Relaxed structures: MoS2 on SiH

In the stack, the two sheets are strained by up to about 3% to share a cell.

The stack (H18Mo13S26Si18), relaxed in r2SCAN+rVV10:
75
Lattice="11.5072 0 0 -5.7536 9.9655 0 0 0 23.5097" pbc="T T F"
H 0 0 6.998
H 3.836 0 6.998
H 7.671 0 6.998
H -1.918 3.322 6.998
H 1.918 3.322 6.998
H 5.754 3.322 6.998
H -3.836 6.643 6.998
H 0 6.644 6.998
H 3.836 6.644 6.998
Si 0 0 8.49
Si 3.836 0 8.49
Si 7.671 0 8.49
Si -1.918 3.322 8.49
Si 1.918 3.322 8.49
Si 5.754 3.322 8.49
Si -3.836 6.644 8.49
Si 0 6.644 8.49
Si 3.836 6.644 8.49
Si 0 2.215 9.217
Si 3.837 2.214 9.219
Si 7.671 2.215 9.219
Si -1.918 5.537 9.22
Si 1.919 5.537 9.219
Si 5.753 5.536 9.22
Si -3.836 8.857 9.218
Si 0 8.858 9.22
Si 3.835 8.858 9.219
H 0.001 2.215 10.707
H 3.837 2.214 10.71
H 7.671 2.216 10.711
H -1.917 5.537 10.711
H 1.919 5.537 10.711
H 5.753 5.536 10.712
H -3.836 8.856 10.709
H 0 8.858 10.712
H 3.834 8.858 10.71
S 5.179 0.425 13.401
S 8.278 1.19 13.403
S -0.133 1.958 13.411
S 2.963 2.727 13.405
S 6.064 3.492 13.401
S -2.346 4.256 13.402
S 0.751 5.025 13.403
S 3.85 5.792 13.401
S 6.949 6.559 13.401
S -1.461 7.326 13.4
S 1.638 8.09 13.4
S 4.739 8.858 13.405
S -3.673 9.627 13.407
Mo 0.31 0.17 14.956
Mo 3.408 0.937 14.955
Mo 6.506 1.703 14.953
Mo 9.604 2.469 14.955
Mo 1.195 3.237 14.956
Mo 4.293 4.003 14.953
Mo 7.392 4.769 14.953
Mo -1.018 5.536 14.953
Mo 2.08 6.302 14.953
Mo 5.179 7.069 14.953
Mo -3.231 7.836 14.954
Mo -0.132 8.602 14.953
Mo 2.966 9.368 14.954
S 5.179 0.426 16.504
S 8.277 1.192 16.504
S -0.133 1.959 16.505
S 2.966 2.725 16.505
S 6.064 3.492 16.504
S -2.345 4.259 16.505
S 0.752 5.026 16.505
S 3.851 5.792 16.504
S 6.949 6.558 16.504
S -1.461 7.325 16.504
S 1.638 8.091 16.504
S 4.736 8.858 16.505
S -3.675 9.624 16.505
